Relaxed structures: I41/amd Sn(100) on Pm-3m TbZn(110)

6 cells of Sn(100) on 6 of TbZn(110), with [001] along [1-11]; the film is strained by −0.8% and −3.6% in the plane and +1.5% along its normal. The learned potential PET-MAD placed the film on the substrate, for up to three pairs of terminations. DFT then relaxed up to 6 Å on each side of the interface, with the rest of the substrate held and the rest of the film rigid, and the same atoms of each slab alone.

The interface (Sn48Tb30Zn30), relaxed in r2SCAN+rVV10:
108
Lattice="3.5462 5.0151 0 -14.185 10.0303 0 0 0 34.56" pbc="T T F"
Zn -1.775 2.501 6.649
Tb -3.549 5.01 6.586
Tb -0.003 5.01 6.586
Tb 3.544 5.01 6.586
Zn -8.868 7.516 6.649
Zn -5.322 7.516 6.649
Zn -1.775 7.516 6.649
Tb -10.641 10.025 6.586
Tb -7.095 10.025 6.586
Tb -3.549 10.025 6.586
Zn -12.414 12.531 6.649
Zn -8.868 12.531 6.649
Zn -5.316 5.015 9.034
Zn -1.769 5.015 9.034
Zn 1.777 5.015 9.034
Zn -12.408 10.03 9.034
Zn -8.862 10.03 9.034
Zn -5.316 10.03 9.034
Tb 0.002 2.504 9.092
Tb -7.09 7.519 9.092
Tb -3.544 7.519 9.092
Tb 0.002 7.519 9.092
Tb -10.637 12.535 9.092
Tb -7.09 12.535 9.092
Tb 0 0 11.586
Zn -1.773 2.508 11.586
Zn 1.773 2.508 11.586
Tb -7.093 5.015 11.586
Tb -3.546 5.015 11.586
Tb 0 5.015 11.586
Zn -8.866 7.523 11.586
Zn -5.319 7.523 11.586
Zn -1.773 7.523 11.586
Tb -10.639 10.03 11.586
Tb -7.093 10.03 11.586
Zn -8.866 12.538 11.586
Tb 0.004 2.513 14.029
Tb -10.637 7.522 14.023
Tb -3.549 7.524 14.049
Tb -10.64 12.544 14.027
Zn -5.323 5.019 14.109
Zn 1.781 5.01 14.11
Tb -7.078 7.54 14.053
Tb -0.02 7.507 14.053
Zn -12.411 10.032 14.068
Zn -8.87 10.049 14.099
Zn -5.315 10.053 14.136
Zn -1.783 4.99 14.151
Zn -1.676 2.548 16.414
Zn 1.718 2.553 16.43
Zn -8.988 7.487 16.434
Zn -8.79 12.518 16.399
Zn -5.071 7.549 16.488
Zn -2.023 7.485 16.483
Tb -7.062 5.161 16.642
Tb -14.145 10.007 16.622
Tb -10.662 10.086 16.608
Tb -3.596 4.864 16.662
Tb 0.031 5.126 16.659
Tb -7.127 9.912 16.656
Sn 0.13 2.719 18.914
Sn -7.3 12.308 18.92
Sn -10.517 12.618 18.878
Sn -2.921 2.893 19
Sn -7.633 7.168 18.989
Sn -1.702 5.808 19.144
Sn -5.379 9.335 19.149
Sn 1.881 5.195 19.228
Sn -4.696 6.384 19.155
Sn -2.379 8.686 19.151
Sn -9.027 9.774 19.223
Sn -12.362 10.178 19.218
Sn 0.427 3.118 22.01
Sn -1.44 5.477 22.045
Sn -7.736 6.629 22.021
Sn -5.973 9.145 22.044
Sn -10.787 12.362 21.969
Sn -7.117 12.508 22.022
Sn -3.191 2.981 22.051
Sn 2.254 5.617 22.086
Sn -4.217 6.633 22.118
Sn -2.429 9.16 22.073
Sn -12.562 9.826 22.087
Sn -8.867 10.03 22.092
Sn 0.124 2.68 25.037
Sn -2.714 3.686 25.041
Sn 1.897 5.188 25.037
Sn -4.605 6.024 25.037
Sn -0.941 6.193 25.041
Sn -7.442 7.029 25.041
Sn -2.831 8.531 25.037
Sn -9.333 9.367 25.037
Sn -5.669 9.537 25.041
Sn -12.17 10.373 25.041
Sn -7.56 11.875 25.037
Sn -10.397 12.88 25.041
Sn -3.116 3.135 27.976
Sn 0.504 3.238 27.972
Sn -1.343 5.643 27.976
Sn 2.277 5.746 27.972
Sn -7.845 6.479 27.976
Sn -4.225 6.582 27.972
Sn -6.071 8.986 27.976
Sn -2.452 9.089 27.972
Sn -12.573 9.822 27.976
Sn -8.953 9.925 27.972
Sn -10.8 12.329 27.976
Sn -7.18 12.432 27.972

The strained slab of I41/amd Sn(100) alone (Sn48), relaxed in r2SCAN+rVV10:
48
Lattice="3.5462 5.0151 0 -14.185 10.0303 0 0 0 22.4" pbc="T T F"
Sn 0.007 2.545 6.864
Sn -2.638 3.819 6.875
Sn 1.78 5.053 6.863
Sn -4.698 5.912 6.851
Sn -0.865 6.327 6.878
Sn -7.359 7.155 6.877
Sn -2.924 8.419 6.851
Sn -9.45 9.214 6.873
Sn -5.586 9.662 6.873
Sn -12.073 10.529 6.886
Sn -7.677 11.721 6.873
Sn -10.3 13.037 6.886
Sn -3.166 3.068 9.72
Sn 0.544 3.301 9.711
Sn -1.393 5.576 9.723
Sn 2.317 5.808 9.71
Sn -7.889 6.403 9.722
Sn -4.192 6.625 9.71
Sn -6.116 8.911 9.719
Sn -2.419 9.132 9.71
Sn -12.634 9.736 9.72
Sn -8.899 9.994 9.712
Sn -10.861 12.243 9.72
Sn -7.126 12.501 9.712
Sn 0.115 2.675 12.682
Sn -2.723 3.68 12.685
Sn 1.888 5.182 12.682
Sn -4.614 6.018 12.682
Sn -0.95 6.187 12.685
Sn -7.451 7.023 12.685
Sn -2.84 8.525 12.682
Sn -9.342 9.361 12.682
Sn -5.678 9.531 12.685
Sn -12.179 10.367 12.685
Sn -7.569 11.869 12.682
Sn -10.406 12.874 12.685
Sn -3.125 3.129 15.621
Sn 0.495 3.232 15.617
Sn -1.352 5.637 15.621
Sn 2.268 5.74 15.617
Sn -7.853 6.473 15.621
Sn -4.234 6.575 15.617
Sn -6.08 8.98 15.621
Sn -2.461 9.083 15.617
Sn -12.582 9.816 15.621
Sn -8.962 9.919 15.617
Sn -10.809 12.323 15.621
Sn -7.189 12.426 15.617
